Relaxed structures: Ru(0001) on TaN-ended TaN(0001) (ε-TaN structure)

The metal film is strained to fit the substrate, and the learned potential PET-MAD placed it. DFT then relaxed the substrate's upper half and the film's two nearest planes, with the rest of the film rigid.

The strained film alone (88 Ru atoms), relaxed in r2SCAN+rVV10:
88
Lattice="5.189 0 0 0 26.9629 0 0 0 26.6472" pbc="T T F"
Ru 1.417 11.74 14.75
Ru 0.237 14.164 14.748
Ru 4.249 16.624 14.747
Ru 3.075 19.07 14.746
Ru 1.895 21.528 14.747
Ru 0.718 23.981 14.748
Ru 4.726 26.443 14.749
Ru 3.553 1.953 14.753
Ru 0.965 2.058 14.762
Ru 2.368 4.424 14.757
Ru 4.966 4.467 14.762
Ru 1.192 6.906 14.76
Ru 3.783 6.899 14.758
Ru 2.595 9.296 14.754
Ru 0.008 9.386 14.764
Ru 4.019 11.845 14.765
Ru 2.838 14.323 14.767
Ru 1.662 16.768 14.766
Ru 0.487 19.237 14.765
Ru 4.495 21.677 14.767
Ru 3.322 24.14 14.765
Ru 2.14 26.573 14.766
Ru 4.834 1.11 16.793
Ru 2.234 1.162 16.8
Ru 1.05 3.604 16.8
Ru 3.649 3.566 16.794
Ru 2.469 6.029 16.793
Ru 5.06 6.04 16.8
Ru 1.283 8.486 16.795
Ru 3.878 8.479 16.799
Ru 2.699 10.914 16.798
Ru 0.105 10.951 16.797
Ru 1.519 13.36 16.794
Ru 4.112 13.409 16.798
Ru 0.343 15.803 16.796
Ru 2.937 15.871 16.799
Ru 1.758 18.324 16.798
Ru 4.356 18.257 16.793
Ru 3.177 20.704 16.795
Ru 0.58 20.78 16.799
Ru 2.002 23.161 16.795
Ru 4.592 23.231 16.798
Ru 0.82 25.614 16.795
Ru 3.411 25.68 16.799
Ru 0.948 1.99 18.919
Ru 3.542 1.99 18.919
Ru 2.363 4.441 18.919
Ru 4.957 4.441 18.919
Ru 1.184 6.892 18.919
Ru 3.778 6.892 18.919
Ru 0.004 9.343 18.919
Ru 2.599 9.343 18.919
Ru 1.419 11.794 18.919
Ru 4.014 11.794 18.919
Ru 0.24 14.246 18.919
Ru 2.835 14.246 18.919
Ru 1.655 16.697 18.919
Ru 4.25 16.697 18.919
Ru 0.476 19.148 18.919
Ru 3.07 19.148 18.919
Ru 1.891 21.599 18.919
Ru 4.486 21.599 18.919
Ru 0.712 24.05 18.919
Ru 3.306 24.05 18.919
Ru 2.127 26.501 18.919
Ru 4.721 26.501 18.919
Ru 2.206 1.173 21.047
Ru 4.8 1.173 21.047
Ru 1.026 3.624 21.047
Ru 3.621 3.624 21.047
Ru 2.441 6.075 21.047
Ru 5.036 6.075 21.047
Ru 1.262 8.526 21.047
Ru 3.857 8.526 21.047
Ru 0.083 10.977 21.047
Ru 2.677 10.977 21.047
Ru 1.498 13.429 21.047
Ru 4.093 13.429 21.047
Ru 0.319 15.88 21.047
Ru 2.913 15.88 21.047
Ru 1.734 18.331 21.047
Ru 4.328 18.331 21.047
Ru 0.555 20.782 21.047
Ru 3.149 20.782 21.047
Ru 1.97 23.233 21.047
Ru 4.564 23.233 21.047
Ru 0.79 25.684 21.047
Ru 3.385 25.684 21.047

The substrate's slab alone (54 N and 54 Ta atoms), relaxed in r2SCAN+rVV10:
108
Lattice="5.189 0 0 0 26.9629 0 0 0 26.6472" pbc="T T F"
Ta 2.595 1.499 5.5
Ta 5.187 2.997 5.5
Ta 0.001 5.993 5.5
Ta 2.592 7.49 5.5
Ta 2.595 10.487 5.5
Ta 5.187 11.984 5.5
Ta 0.001 14.981 5.5
Ta 2.592 16.478 5.5
Ta 2.595 19.475 5.5
Ta 5.187 20.972 5.5
Ta 0.001 23.968 5.5
Ta 2.592 25.466 5.5
Ta 0 0.001 6.877
N 2.028 0.001 6.921
N 4.175 1.757 6.923
N 1.58 2.737 6.92
Ta 2.594 4.495 6.877
N 4.623 4.495 6.921
N 1.58 6.251 6.923
N 4.174 7.231 6.92
Ta 0 8.988 6.877
N 2.028 8.988 6.921
N 4.175 10.745 6.923
N 1.58 11.725 6.92
Ta 2.594 13.482 6.877
N 4.623 13.482 6.921
N 1.58 15.239 6.923
N 4.174 16.219 6.92
Ta 0 17.976 6.877
N 2.028 17.976 6.921
N 4.175 19.733 6.923
N 1.58 20.713 6.92
Ta 2.594 22.47 6.877
N 4.623 22.47 6.921
N 1.58 24.226 6.923
N 4.174 25.207 6.92
Ta 2.595 1.498 8.369
Ta 0 2.996 8.369
Ta 0 5.992 8.369
Ta 2.595 7.49 8.369
Ta 2.595 10.486 8.369
Ta 0 11.983 8.369
Ta 0 14.979 8.369
Ta 2.595 16.477 8.369
Ta 2.595 19.473 8.369
Ta 0 20.971 8.369
Ta 0 23.967 8.369
Ta 2.595 25.465 8.369
Ta 5.188 -0.001 9.75
Ta 2.594 4.493 9.75
Ta 5.188 8.987 9.75
Ta 2.594 13.481 9.75
Ta 5.188 17.975 9.75
Ta 2.594 22.468 9.75
N 2.028 -0.001 9.812
N 4.175 1.756 9.812
N 1.58 2.737 9.812
N 4.622 4.493 9.812
N 1.58 6.25 9.812
N 4.174 7.23 9.812
N 2.028 8.987 9.812
N 4.175 10.743 9.812
N 1.58 11.724 9.812
N 4.622 13.481 9.812
N 1.58 15.237 9.812
N 4.174 16.218 9.812
N 2.028 17.975 9.812
N 4.175 19.731 9.812
N 1.58 20.712 9.812
N 4.622 22.468 9.812
N 1.58 24.225 9.812
N 4.174 25.206 9.812
Ta 2.594 1.496 11.384
Ta 5.188 2.995 11.384
Ta 5.188 5.99 11.384
Ta 2.594 7.489 11.384
Ta 2.594 10.484 11.384
Ta 5.188 11.983 11.384
Ta 5.188 14.978 11.384
Ta 2.594 16.476 11.384
Ta 2.594 19.471 11.384
Ta 5.188 20.97 11.384
Ta 5.188 23.965 11.384
Ta 2.594 25.464 11.384
N 1.928 -0.002 12.567
Ta 5.187 -0.002 12.567
N 4.224 1.67 12.567
N 1.629 2.82 12.567
Ta 2.593 4.492 12.567
N 4.522 4.492 12.567
N 1.63 6.163 12.567
N 4.224 7.314 12.567
N 1.928 8.986 12.567
Ta 5.187 8.986 12.567
N 4.224 10.657 12.567
N 1.629 11.808 12.567
Ta 2.593 13.479 12.567
N 4.522 13.48 12.567
N 1.63 15.151 12.567
N 4.224 16.302 12.567
N 1.928 17.974 12.567
Ta 5.187 17.973 12.567
N 4.224 19.645 12.567
N 1.629 20.796 12.567
Ta 2.593 22.467 12.567
N 4.522 22.468 12.567
N 1.63 24.139 12.567
N 4.224 25.289 12.567

The strained film alone (88 Ru atoms), relaxed in r2SCAN+rVV10:
88
Lattice="5.189 0 0 0 26.9629 0 0 0 26.6472" pbc="T T F"
Ru 1.727 1.712 14.979
Ru 4.321 1.712 14.979
Ru 0.547 4.164 14.979
Ru 3.142 4.164 14.979
Ru 1.963 6.615 14.979
Ru 4.557 6.615 14.979
Ru 0.783 9.066 14.979
Ru 3.378 9.066 14.979
Ru 2.198 11.517 14.979
Ru 4.793 11.517 14.979
Ru 1.019 13.968 14.979
Ru 3.613 13.968 14.979
Ru 2.434 16.419 14.979
Ru 5.029 16.419 14.979
Ru 1.255 18.871 14.979
Ru 3.849 18.871 14.979
Ru 0.076 21.322 14.979
Ru 2.67 21.322 14.979
Ru 1.491 23.773 14.979
Ru 4.085 23.773 14.979
Ru 0.311 26.224 14.979
Ru 2.906 26.224 14.979
Ru 0.406 0.845 17.02
Ru 3.001 0.845 17.02
Ru 1.821 3.296 17.02
Ru 4.416 3.296 17.02
Ru 0.642 5.747 17.02
Ru 3.237 5.747 17.02
Ru 2.057 8.199 17.02
Ru 4.652 8.199 17.02
Ru 0.878 10.65 17.02
Ru 3.472 10.65 17.02
Ru 2.293 13.101 17.02
Ru 4.888 13.101 17.02
Ru 1.114 15.552 17.02
Ru 3.708 15.552 17.02
Ru 2.529 18.003 17.02
Ru 5.123 18.003 17.02
Ru 1.35 20.454 17.02
Ru 3.944 20.454 17.02
Ru 0.17 22.906 17.02
Ru 2.765 22.906 17.02
Ru 1.586 25.357 17.02
Ru 4.18 25.357 17.02
Ru 1.718 1.708 19.141
Ru 4.312 1.708 19.141
Ru 0.538 4.159 19.141
Ru 3.133 4.159 19.141
Ru 1.954 6.61 19.141
Ru 4.548 6.61 19.141
Ru 0.774 9.061 19.141
Ru 3.369 9.061 19.141
Ru 2.189 11.513 19.141
Ru 4.784 11.513 19.141
Ru 1.01 13.964 19.141
Ru 3.604 13.964 19.141
Ru 2.425 16.415 19.141
Ru 5.02 16.415 19.141
Ru 1.246 18.866 19.141
Ru 3.84 18.866 19.141
Ru 0.066 21.317 19.141
Ru 2.661 21.317 19.141
Ru 1.482 23.768 19.141
Ru 4.076 23.768 19.141
Ru 0.302 26.22 19.141
Ru 2.897 26.22 19.141
Ru 0.381 0.891 21.269
Ru 2.975 0.891 21.269
Ru 1.796 3.342 21.269
Ru 4.391 3.342 21.269
Ru 0.617 5.793 21.269
Ru 3.211 5.793 21.269
Ru 2.032 8.244 21.269
Ru 4.627 8.244 21.269
Ru 0.853 10.696 21.269
Ru 3.447 10.696 21.269
Ru 2.268 13.147 21.269
Ru 4.862 13.147 21.269
Ru 1.089 15.598 21.269
Ru 3.683 15.598 21.269
Ru 2.504 18.049 21.269
Ru 5.098 18.049 21.269
Ru 1.324 20.5 21.269
Ru 3.919 20.5 21.269
Ru 0.145 22.952 21.269
Ru 2.74 22.952 21.269
Ru 1.56 25.403 21.269
Ru 4.155 25.403 21.269
